Relaxed surfaces of Mn17Fe12 (I-43m)

Miller indices refer to the conventional cell with roughly a = 8.9 Å. A slab's termination, or an adsorbate's site, needn't be the most stable one. Unless it was free, the lattice is the bulk crystal's, which may come from another functional.

A (110) slab (24 Fe and 34 Mn atoms, net moment 7.1 μB), relaxed in r2SCAN:
58
Lattice="7.9092 0 0 -2.6364 7.4569 0 0 0 25.9228" pbc="T T F"
Mn 5.562 0.019 7.171
Mn -1.836 5.251 7.171
Fe 4.06 3.671 7.433
Fe 2.108 5.052 7.433
Mn 1.731 2.448 7.498
Mn 6.584 2.525 7.58
Mn 0.186 7.05 7.58
Mn 0.259 0.366 7.996
Fe 4.118 1.636 8.526
Fe 0.17 4.427 8.526
Fe 4.072 5.758 8.603
Fe 2.153 0.998 9.727
Fe 0.224 2.362 9.727
Mn 5.475 3.7 9.698
Mn 1.663 6.395 9.698
Mn 6.207 0.734 9.755
Mn 2.646 3.742 9.771
Mn -1.377 6.097 9.755
Fe 4.107 1.669 10.917
Fe 0.205 4.428 10.917
Fe 4.105 5.805 10.935
Mn 0.236 0.334 11.586
Mn 6.54 2.565 11.769
Mn 0.238 7.021 11.769
Mn 1.701 2.406 12.036
Fe 4.108 3.727 12.096
Fe 2.145 5.115 12.096
Mn 5.506 0.132 12.332
Mn -1.711 5.235 12.332
Mn 3.562 1.507 13.591
Mn 0.233 3.861 13.591
Fe 7.418 1.387 13.827
Fe -1.165 7.456 13.827
Mn 4.338 6.134 13.886
Mn 5.511 3.292 14.154
Mn 1.267 6.293 14.154
Mn 2.872 4.062 14.336
Fe 5.478 0.7 15.006
Fe 1.468 2.076 14.987
Fe -1.166 5.398 15.006
Mn 0.009 0.013 16.152
Mn 3.896 2.368 16.168
Mn 6.936 2.667 16.225
Mn 0.934 4.463 16.168
Fe 4.789 4.727 16.196
Fe 2.86 6.091 16.196
Mn 0.202 7.428 16.225
Fe 1.435 2.03 17.32
Fe 5.442 0.699 17.396
Fe -1.155 5.364 17.396
Mn 2.895 4.094 17.927
Mn 5.459 3.321 18.343
Mn 1.312 6.254 18.343
Mn 4.367 6.176 18.425
Fe 7.38 1.323 18.489
Fe -1.213 7.399 18.489
Mn 3.437 1.522 18.752
Mn 0.289 3.748 18.752

A (100) slab (36 Fe and 51 Mn atoms, net moment 14.6 μB), relaxed in r2SCAN with the first 32 atoms held:
87
Lattice="9.1328 0 0 0 9.1328 0 0 0 27.5864" pbc="T T F"
Mn 1.293 1.293 11.314
Mn 7.84 7.84 11.314
Mn 4.566 4.566 11.706
Mn 7.84 1.293 12.099
Mn 1.293 7.84 12.099
Fe 5.401 2.044 12.541
Fe 7.089 3.732 12.541
Fe 2.044 5.401 12.541
Fe 3.732 7.089 12.541
Mn 3.274 0.393 12.999
Mn 0.393 3.274 12.999
Mn 8.74 5.859 12.999
Mn 5.859 8.74 12.999
Mn 2.936 2.936 13.337
Mn 6.197 6.197 13.337
Fe 0.835 0.835 13.751
Fe 8.298 8.298 13.751
Fe 5.401 3.732 14.229
Fe 3.732 5.401 14.229
Mn 7.502 1.63 14.642
Mn 1.63 7.502 14.642
Mn 4.959 1.293 14.98
Mn 7.84 4.174 14.98
Mn 1.293 4.959 14.98
Mn 4.174 7.84 14.98
Fe 2.522 0.835 15.438
Fe 0.835 2.522 15.438
Fe 8.298 6.611 15.438
Fe 6.611 8.298 15.438
Mn 3.274 3.274 15.88
Mn 5.859 5.859 15.88
Mn 0 0 16.273
Mn 0 0 7.373
Mn 5.812 3.32 7.44
Mn 3.32 5.812 7.44
Fe 6.643 0.806 8.046
Fe 8.326 2.49 8.046
Fe 0.806 6.643 8.046
Fe 2.49 8.326 8.046
Mn 4.186 1.269 8.426
Mn 1.269 4.186 8.426
Mn 7.863 4.946 8.426
Mn 4.946 7.863 8.426
Mn 1.637 1.637 8.834
Mn 7.496 7.496 8.834
Fe 3.718 3.718 9.064
Fe 5.415 5.415 9.064
Fe 8.288 0.845 9.713
Fe 0.845 8.288 9.713
Mn 6.182 2.95 10.018
Mn 2.95 6.182 10.018
Mn 5.844 0.396 10.429
Mn 8.737 3.289 10.429
Mn 0.396 5.844 10.429
Mn 3.289 8.737 10.429
Fe 3.738 2.059 10.842
Fe 2.059 3.738 10.842
Fe 7.074 5.395 10.842
Fe 5.395 7.074 10.842
Mn 5.86 3.273 16.635
Mn 3.273 5.86 16.635
Fe 6.618 0.83 17.126
Fe 8.303 2.515 17.126
Fe 0.83 6.618 17.126
Fe 2.515 8.303 17.126
Mn 4.17 1.286 17.552
Mn 1.286 4.17 17.552
Mn 7.847 4.963 17.552
Mn 4.963 7.847 17.552
Mn 1.611 1.611 17.94
Mn 7.522 7.522 17.94
Fe 3.717 3.717 18.3
Fe 5.416 5.416 18.3
Fe 8.273 0.86 18.888
Fe 0.86 8.273 18.888
Mn 6.165 2.968 19.119
Mn 2.968 6.165 19.119
Mn 5.844 0.423 19.57
Mn 8.709 3.289 19.57
Mn 0.423 5.844 19.57
Mn 3.289 8.709 19.57
Fe 3.689 2.017 19.924
Fe 2.017 3.689 19.924
Fe 7.115 5.443 19.924
Fe 5.443 7.115 19.924
Mn 1.186 1.186 20.517
Mn 7.946 7.946 20.517

A (211) slab (36 Fe and 51 Mn atoms, net moment 12.9 μB), relaxed in r2SCAN with the first 29 atoms held:
87
Lattice="7.9092 0 0 0 12.9157 0 0 0 24.8406" pbc="T T F"
Mn 0.227 4.421 10.868
Mn 0.227 8.495 10.868
Mn 0.188 0 11.31
Mn 5.273 0 11.31
Fe 6.729 2.374 11.302
Fe 6.729 10.542 11.302
Mn 2.863 3.865 11.43
Mn 2.863 9.05 11.43
Mn 5.5 4.63 11.63
Mn 5.5 8.286 11.63
Fe 2.853 1.193 11.999
Mn 3.553 6.458 12.045
Fe 2.853 11.722 11.999
Fe 7.417 6.458 12.297
Fe 4.78 2.374 12.68
Fe 4.78 10.542 12.68
Mn 0.917 2.592 12.806
Mn 0.917 10.323 12.806
Fe 1.456 5.265 12.986
Fe 1.456 7.651 12.986
Fe 6.729 1.18 13.369
Fe 6.729 11.735 13.369
Mn 1.266 0 13.662
Mn 6.968 4.152 13.707
Fe 5.489 6.458 13.66
Mn 6.968 8.764 13.707
Mn 3.902 4.421 13.862
Mn 3.902 8.495 13.862
Mn 4.331 0 13.972
Mn 5.562 1.906 7.154
Mn 5.562 11.01 7.154
Mn 0.375 2.8 7.601
Fe 4.094 4.024 7.649
Mn 5.486 6.458 7.635
Fe 4.094 8.891 7.649
Mn 0.375 10.116 7.601
Mn 2.674 6.458 7.722
Mn 2.882 1.662 7.81
Mn 2.882 11.254 7.81
Mn 0.702 0 8.302
Fe 0.286 5.328 8.307
Fe 0.286 7.588 8.307
Fe 4.741 0 8.611
Mn 6.239 3.892 9.031
Fe 2.164 4.087 8.963
Fe 2.164 8.828 8.963
Mn 6.239 9.024 9.031
Fe 6.699 1.238 9.281
Fe 6.699 11.678 9.281
Fe 4.118 5.254 9.635
Fe 4.118 7.662 9.635
Fe 2.777 0 9.917
Mn 4.308 2.318 9.946
Mn 4.308 10.598 9.946
Mn 6.528 6.458 9.958
Mn 1.253 2.061 10.09
Mn 1.253 10.855 10.09
Mn 1.716 6.458 10.291
Mn 2.869 2.027 14.585
Mn 2.869 10.888 14.585
Fe 1.489 4.073 15.05
Mn 0.033 6.458 15.006
Fe 1.489 8.842 15.05
Mn 2.848 6.458 15.079
Mn 5.507 2.567 15.154
Mn 5.507 10.348 15.154
Mn 0.213 1.811 15.324
Mn 0.213 11.104 15.324
Mn 6.165 0 15.742
Fe 5.52 5.265 15.735
Fe 5.52 7.651 15.735
Fe 2.188 0 16.006
Fe 7.428 4.079 16.399
Fe 7.428 8.837 16.399
Mn 3.638 3.807 16.567
Mn 3.638 9.108 16.567
Fe 4.051 1.201 16.708
Fe 4.051 11.715 16.708
Fe 1.494 5.275 17.092
Fe 1.494 7.641 17.092
Fe 0.266 0 17.2
Mn 1.571 2.359 17.362
Mn 1.571 10.557 17.362
Mn 3.963 6.458 17.467
Mn 6.533 1.945 17.602
Mn 7.031 6.458 17.563
Mn 6.533 10.971 17.602
